Relaxed structures: Fm-3m Au(100) on Ia-3 Mg3P2(110)

12 cells of Au(100) on 1 of Mg3P2(110), with [05-1] along [1-1-1]; the film is strained by +2.9% and −3.0% in the plane and −0.2% along its normal. The learned potential PET-MAD placed the film on the substrate, for up to three pairs of terminations. DFT then relaxed up to 6 Å on each side of the interface, with the rest of the substrate held and the rest of the film rigid, and the same atoms of each slab alone.

The interface (Au72Mg60P40), relaxed in r2SCAN+rVV10:
172
Lattice="10.365 0 0 -3.455 9.7722 0 0 0 44.8" pbc="T T F"
P 4.991 0.206 6.558
Mg 4.308 2.537 6.698
Mg 0.942 4.81 6.71
P 5.168 7.393 6.714
P 1.788 2.481 6.785
P -1.514 4.699 6.937
Mg 7.427 6.688 6.971
Mg 2.829 7.98 6.997
Mg -0.648 2.337 7.244
Mg 2.648 0.105 7.29
P 1.909 6.114 8.61
Mg 5.914 1.007 8.746
Mg 4.548 5.986 8.713
Mg 5.895 8.783 8.678
P -1.925 8.296 8.843
P 5.062 3.515 8.919
Mg 7.559 3.778 8.979
Mg -0.598 6.092 9.018
P 8.465 1.343 9.115
Mg 2.455 3.569 9.053
Mg -0.837 9.653 10.741
Mg 2.422 7.316 10.796
P 5.008 7.455 10.826
P 5.178 0.009 11.021
Mg -0.607 2.58 10.982
P -1.721 4.902 11.018
Mg 7.49 7.204 11.069
P 1.894 2.333 11.193
Mg 4.51 2.474 11.226
Mg 7.739 0.096 11.281
P -1.564 8.435 12.921
Mg 7.515 3.682 12.982
Mg -0.605 5.996 13.037
Mg 4.51 6.284 12.984
P 8.801 1.452 13.121
P 1.891 6.338 13.121
Mg 2.4 3.871 13.205
Mg 0.966 0.983 13.259
P 5.019 3.78 13.321
Mg 0.966 8.79 13.258
Mg 7.876 -0.001 14.961
P 8.474 5.002 15.037
Mg -2.626 7.52 15.015
Mg 4.284 2.156 15.182
P 1.727 2.443 15.236
P 5.182 7.329 15.236
Mg -0.829 2.73 15.291
P 1.891 9.657 15.436
Mg 5.944 4.887 15.512
Mg 2.626 7.139 15.458
P 8.801 1.106 17.152
Mg 2.489 3.903 17.214
Mg -0.966 5.869 17.215
Mg 1.055 1.015 17.268
P 5.019 3.434 17.352
P -1.891 8.32 17.352
Mg 0.605 8.662 17.436
Mg 6.305 1.204 17.491
Mg 5.855 8.374 17.489
P 1.564 6.223 17.552
Mg 9.31 2.413 19.247
Mg 6.081 4.79 19.192
P 1.564 2.558 19.268
Mg 2.85 7.458 19.413
P 5.182 0 19.468
Mg 4.06 2.314 19.523
P -1.728 4.886 19.468
Mg 0.829 4.982 19.744
P 5.346 7.214 19.668
Mg -2.4 7.36 19.689
Mg 1.067 1.336 21.409
P 5.346 3.534 21.387
Mg 0.576 8.569 21.447
Mg 6.306 1.1 21.504
P 8.803 1.429 21.537
P 1.899 6.361 21.57
Mg 7.865 3.879 21.7
Mg 4.413 5.843 21.718
Mg 5.857 8.736 21.689
P -1.907 8.623 21.833
Mg 0.95 4.875 23.341
P 4.978 0.13 23.483
Mg 4.294 2.624 23.49
P 1.753 2.45 23.63
Mg 7.728 7.011 23.718
P 5.198 7.271 23.695
Mg 2.683 7.706 23.71
Mg -0.756 2.231 23.831
P -1.554 4.738 23.866
Mg 2.486 0.027 24.031
P 1.904 6.029 25.424
P 8.251 1.09 25.55
Mg 4.454 5.883 25.695
Mg 5.779 0.786 25.79
Mg 7.612 3.589 25.807
Mg 5.862 8.626 25.796
P 5.001 3.388 25.866
Mg 2.201 3.494 25.917
P -1.853 8.34 25.867
Mg -0.614 5.936 25.954
Au -0.034 3.671 27.8
Au 1.7 6.111 27.837
Au 8.711 1.315 27.876
Au 5.667 6.858 27.915
Au -0.563 7.788 27.915
Au 3.412 8.496 27.856
Au -2.886 9.403 27.876
Au 6.222 2.664 28.021
Au 3.916 4.318 27.989
Au 7.994 5.196 27.97
Au 4.546 0.296 28.114
Au 2.181 1.956 28.119
Au 6.614 0.729 30.045
Au 8.259 3.163 30.047
Au 1.941 4.058 30.03
Au 5.987 4.817 30.017
Au -0.342 5.67 29.983
Au 3.673 6.402 29.997
Au 7.704 7.259 30.002
Au 1.36 7.987 30.026
Au 5.44 8.901 29.971
Au 0.157 1.506 30.056
Au 4.243 2.352 30.137
Au -0.96 9.668 30.116
Au -0.072 3.597 32.029
Au 3.394 8.451 32.023
Au 4.55 0.287 32.109
Au 8.558 1.128 32.133
Au 2.204 1.963 32.106
Au 6.263 2.773 32.109
Au 3.971 4.407 32.102
Au 8.002 5.213 32.075
Au 1.66 6.019 32.123
Au 5.679 6.84 32.066
Au -0.656 7.633 32.107
Au -2.968 9.254 32.118
Au 6.548 0.723 34.159
Au 0.214 1.538 34.159
Au 4.245 2.352 34.159
Au 8.275 3.166 34.159
Au 1.941 3.981 34.159
Au 5.972 4.795 34.159
Au -0.362 5.609 34.159
Au 3.669 6.424 34.159
Au 7.7 7.238 34.159
Au 1.365 8.052 34.159
Au 5.396 8.867 34.159
Au -0.938 9.681 34.159
Au 4.528 0.31 36.224
Au 8.559 1.124 36.224
Au 2.225 1.939 36.224
Au 6.256 2.753 36.224
Au -0.079 3.567 36.224
Au 3.952 4.382 36.224
Au 7.983 5.196 36.224
Au 1.649 6.011 36.224
Au 5.68 6.825 36.224
Au -0.654 7.639 36.224
Au 3.377 8.454 36.224
Au -2.958 9.268 36.224
Au 6.545 0.718 38.264
Au 0.211 1.532 38.264
Au 4.242 2.347 38.264
Au 8.273 3.161 38.264
Au 1.938 3.975 38.264
Au 5.969 4.79 38.264
Au -0.365 5.604 38.264
Au 3.666 6.418 38.264
Au 7.697 7.233 38.264
Au 1.363 8.047 38.264
Au 5.393 8.862 38.264
Au -0.941 9.676 38.264

The strained slab of Fm-3m Au(100) alone (Au72), relaxed in r2SCAN+rVV10:
72
Lattice="10.365 0 0 -3.455 9.7722 0 0 0 24" pbc="T T F"
Au 4.534 0.315 6.883
Au 8.565 1.13 6.883
Au 2.231 1.944 6.883
Au 6.261 2.758 6.883
Au -0.073 3.573 6.883
Au 3.958 4.387 6.883
Au 7.989 5.201 6.883
Au 1.655 6.016 6.883
Au 5.686 6.83 6.883
Au -0.648 7.644 6.883
Au 3.382 8.459 6.883
Au -2.952 9.273 6.883
Au 6.549 0.723 8.907
Au 0.215 1.537 8.907
Au 4.245 2.351 8.907
Au 8.276 3.166 8.907
Au 1.942 3.98 8.907
Au 5.973 4.794 8.907
Au -0.361 5.609 8.907
Au 3.67 6.423 8.907
Au 7.7 7.237 8.907
Au 1.366 8.052 8.907
Au 5.397 8.866 8.907
Au -0.937 9.681 8.907
Au 4.534 0.316 10.948
Au 8.565 1.13 10.948
Au 2.231 1.945 10.948
Au 6.261 2.759 10.948
Au -0.073 3.573 10.948
Au 3.958 4.388 10.948
Au 7.989 5.202 10.948
Au 1.655 6.016 10.948
Au 5.686 6.831 10.948
Au -0.649 7.645 10.948
Au 3.382 8.459 10.948
Au -2.952 9.274 10.948
Au 6.55 0.723 13.025
Au 0.216 1.537 13.025
Au 4.247 2.352 13.025
Au 8.278 3.166 13.025
Au 1.944 3.98 13.025
Au 5.975 4.795 13.025
Au -0.36 5.609 13.025
Au 3.671 6.423 13.025
Au 7.702 7.238 13.025
Au 1.368 8.052 13.025
Au 5.399 8.867 13.025
Au -0.935 9.681 13.025
Au 4.531 0.31 15.09
Au 8.562 1.124 15.09
Au 2.227 1.938 15.09
Au 6.258 2.753 15.09
Au -0.076 3.567 15.09
Au 3.955 4.382 15.09
Au 7.986 5.196 15.09
Au 1.651 6.01 15.09
Au 5.682 6.825 15.09
Au -0.652 7.639 15.09
Au 3.379 8.453 15.09
Au -2.955 9.268 15.09
Au 6.548 0.718 17.13
Au 0.214 1.532 17.13
Au 4.245 2.346 17.13
Au 8.275 3.161 17.13
Au 1.941 3.975 17.13
Au 5.972 4.79 17.13
Au -0.362 5.604 17.13
Au 3.669 6.418 17.13
Au 7.699 7.233 17.13
Au 1.365 8.047 17.13
Au 5.396 8.861 17.13
Au -0.938 9.676 17.13

The interface (Au72Mg60P40), relaxed in r2SCAN+rVV10:
172
Lattice="10.365 0 0 -3.455 9.7722 0 0 0 44.8" pbc="T T F"
P 1.97 6.042 6.533
P -1.824 8.316 6.721
Mg 5.913 1.076 6.823
P 4.918 3.377 6.798
Mg 4.399 5.837 6.918
Mg 6.279 9.114 6.917
P 8.389 1.398 6.954
Mg -0.38 6.368 7.064
Mg 2.368 3.721 7.184
Mg 7.32 3.669 7.281
Mg -0.865 9.647 8.559
Mg 2.407 7.288 8.666
P 5.074 7.511 8.674
Mg -0.622 2.533 8.843
P -1.613 4.895 8.888
Mg 7.602 7.211 8.866
P 1.683 9.751 8.934
P 1.855 2.284 9.14
Mg 7.687 0.139 9.178
Mg 4.47 2.453 9.18
P -1.575 8.423 10.847
Mg 7.545 3.701 10.9
Mg 4.535 6.312 10.872
P 8.79 1.45 11.039
Mg -0.594 6.023 10.985
P 1.907 6.345 11.039
Mg 2.387 3.877 11.126
Mg 0.948 0.952 11.193
P 5.031 3.797 11.228
Mg 0.928 8.777 11.184
Mg 7.876 -0.001 12.868
P 8.474 5.002 12.944
Mg -2.626 7.52 12.923
Mg 4.284 2.156 13.089
P 1.727 2.443 13.144
P 5.182 7.329 13.144
Mg -0.829 2.73 13.198
P 1.891 9.657 13.344
Mg 5.944 4.887 13.42
Mg 2.626 7.139 13.365
P 8.801 1.106 15.06
Mg 2.489 3.903 15.121
Mg -0.966 5.869 15.123
Mg 1.055 1.015 15.176
P 5.019 3.434 15.26
P -1.891 8.32 15.26
Mg 0.605 8.662 15.344
Mg 6.305 1.204 15.398
Mg 5.855 8.374 15.397
P 1.564 6.223 15.46
Mg 6.081 4.79 17.1
Mg 9.31 2.413 17.154
P 1.564 2.558 17.176
Mg 2.85 7.458 17.321
P 5.182 0 17.375
Mg 4.06 2.314 17.43
P -1.728 4.886 17.375
P 5.346 7.214 17.575
Mg -2.4 7.36 17.596
Mg 0.829 4.982 17.651
P 5.346 3.549 19.291
Mg 6.305 1.11 19.407
Mg 1.055 1.398 19.354
Mg 0.605 8.568 19.353
P 8.801 1.452 19.491
P 1.891 6.338 19.491
Mg 7.876 3.904 19.628
Mg 4.421 5.869 19.63
Mg 5.855 8.757 19.575
P -1.891 8.666 19.691
Mg 0.915 4.914 21.322
P 5.009 0.121 21.42
Mg 4.28 2.618 21.363
P 1.722 2.464 21.548
Mg 7.755 7.022 21.553
P 5.19 7.333 21.582
Mg 2.634 7.643 21.659
Mg 9.537 2.259 21.832
Mg 2.481 0.022 21.913
P -1.592 4.747 21.86
Mg 4.497 5.84 23.524
P 1.886 6.032 23.507
Mg 5.979 8.797 23.53
Mg 5.902 0.978 23.63
P 5.012 3.414 23.701
Mg 2.374 3.56 23.741
P -1.882 8.295 23.726
P 8.424 1.305 23.889
Mg 7.505 3.747 23.899
Mg -0.588 6.105 23.922
P 4.985 7.348 25.445
P 1.769 2.113 25.627
Mg 2.427 7.11 25.749
Mg -0.851 9.54 25.681
Mg -0.684 2.391 25.847
P -1.677 4.874 25.896
Mg 7.48 7.274 25.906
P 1.713 9.687 25.892
Mg 4.274 2.665 26.016
Mg 4.387 9.745 26.013
Au -3.431 9.732 27.704
Au -0.427 4.159 27.917
Au 3.551 4.903 27.935
Au 7.409 5.49 27.921
Au 5.191 7.226 27.865
Au 4.08 0.801 28.028
Au 1.904 2.622 27.954
Au -1.21 8.098 27.964
Au 2.83 8.814 28.044
Au 8.205 1.625 28.088
Au 1.181 6.458 28.064
Au 5.804 3.191 28.156
Au 2.042 0.395 30.006
Au -0.152 2.064 30.026
Au 7.186 7.673 29.995
Au 4.927 9.276 30.011
Au 6.11 1.147 30.11
Au 3.759 2.782 30.127
Au 7.872 3.636 30.118
Au 1.458 4.442 30.106
Au 5.552 5.315 30.07
Au -0.87 6.079 30.076
Au 3.224 6.906 30.081
Au 0.824 8.494 30.103
Au -3.424 9.739 32.023
Au 4.068 0.758 32.139
Au 8.129 1.573 32.111
Au 5.8 3.228 32.13
Au 3.507 4.863 32.082
Au 7.523 5.672 32.141
Au 1.191 6.48 32.138
Au -1.163 8.113 32.12
Au 2.91 8.92 32.129
Au 1.766 2.39 32.176
Au -0.537 4.041 32.158
Au 5.224 7.312 32.161
Au 2.051 0.371 34.193
Au 6.082 1.185 34.193
Au -0.252 1.999 34.193
Au 3.779 2.814 34.193
Au 7.81 3.628 34.193
Au 1.476 4.442 34.193
Au 5.506 5.257 34.193
Au -0.828 6.071 34.193
Au 3.203 6.886 34.193
Au 7.234 7.7 34.193
Au 0.9 8.514 34.193
Au 4.931 9.329 34.193
Au 4.063 0.772 36.257
Au 8.093 1.586 36.257
Au 1.759 2.401 36.257
Au 5.79 3.215 36.257
Au -0.544 4.029 36.257
Au 3.487 4.844 36.257
Au 7.518 5.658 36.257
Au 1.183 6.472 36.257
Au 5.214 7.287 36.257
Au -1.12 8.101 36.257
Au 2.911 8.915 36.257
Au -3.423 9.73 36.257
Au 2.049 0.365 38.297
Au 6.08 1.18 38.297
Au -0.255 1.994 38.297
Au 3.776 2.809 38.297
Au 7.807 3.623 38.297
Au 1.473 4.437 38.297
Au 5.504 5.252 38.297
Au -0.83 6.066 38.297
Au 3.2 6.88 38.297
Au 7.231 7.695 38.297
Au 0.897 8.509 38.297
Au 4.928 9.323 38.297
